Relaxed crystal structures

BaPdAs (P-6m2), relaxed in r2SCAN+rVV10:
{"group": "P-6m2", "cell": {"a": 4.339, "c": 4.744}, "sites": [["Ba", "1a", 0, 0, 0], ["Pd", "1d", "1/3", "2/3", 0.5], ["As", "1f", "2/3", "1/3", 0.5]]}

BaRuIrAs2 (I-4m2), relaxed in r2SCAN+rVV10:
{"group": "I-4m2", "cell": {"a": 4.104, "c": 12.611}, "sites": [["Ba", "2a", 0, 0, 0], ["Ru", "2c", 0, 0.5, 0.25], ["Ir", "2d", 0, 0.5, 0.75], ["As", "4e", 0, 0, 0.3531]]}

BaCuZnAs2 (I-4m2), relaxed in r2SCAN+rVV10:
{"group": "I-4m2", "cell": {"a": 4.105, "c": 12.74}, "sites": [["Ba", "2a", 0, 0, 0], ["Cu", "2c", 0, 0.5, 0.25], ["Zn", "2d", 0, 0.5, 0.75], ["As", "4e", 0, 0, 0.3617]]}

BaHgAs (P-6m2), relaxed in LDA:
{"group": "P-6m2", "cell": {"a": 4.638, "c": 4.524}, "sites": [["Ba", "1a", 0, 0, 0], ["Hg", "1d", "1/3", "2/3", 0.5], ["As", "1f", "2/3", "1/3", 0.5]]}

BaAg2GeAs (I4mm), relaxed in r2SCAN+rVV10:
{"group": "I4mm", "cell": {"a": 4.574, "c": 10.902}, "sites": [["Ba", "2a", 0, 0, 0], ["Ag", "4b", 0, 0.5, 0.2502], ["Ge", "2a", 0, 0, 0.3717], ["As", "2a", 0, 0, 0.6002]]}

BaCu2GeAs (I4mm), relaxed in LDA:
{"group": "I4mm", "cell": {"a": 4.283, "c": 10.174}, "sites": [["Ba", "2a", 0, 0, 0], ["Cu", "4b", 0, 0.5, 0.251], ["Ge", "2a", 0, 0, 0.3658], ["As", "2a", 0, 0, 0.6267]]}

BaOs2As2 (I4/mmm), relaxed in LDA:
{"group": "I4/mmm", "cell": {"a": 4.1, "c": 12.183}, "sites": [["Ba", "2a", 0, 0, 0], ["Os", "4d", 0, 0.5, 0.25], ["As", "4e", 0, 0, 0.3554]]}

BaAg2GaAs (I4mm), relaxed in LDA:
{"group": "I4mm", "cell": {"a": 4.453, "c": 10.811}, "sites": [["Ba", "2a", 0, 0, 0], ["Ag", "4b", 0, 0.5, 0.2476], ["Ga", "2a", 0, 0, 0.3723], ["As", "2a", 0, 0, 0.6057]]}

BaAg2GaAs (I4mm), relaxed in r2SCAN+rVV10:
{"group": "I4mm", "cell": {"a": 4.533, "c": 11.066}, "sites": [["Ba", "2a", 0, 0, 0], ["Ag", "4b", 0, 0.5, 0.2477], ["Ga", "2a", 0, 0, 0.3723], ["As", "2a", 0, 0, 0.6002]]}

BaAg2SnAs (I4mm), relaxed in r2SCAN+rVV10:
{"group": "I4mm", "cell": {"a": 4.662, "c": 11.422}, "sites": [["Ba", "2a", 0, 0, 0], ["Ag", "4b", 0, 0.5, 0.239], ["Sn", "2a", 0, 0, 0.3685], ["As", "2a", 0, 0, 0.6032]]}
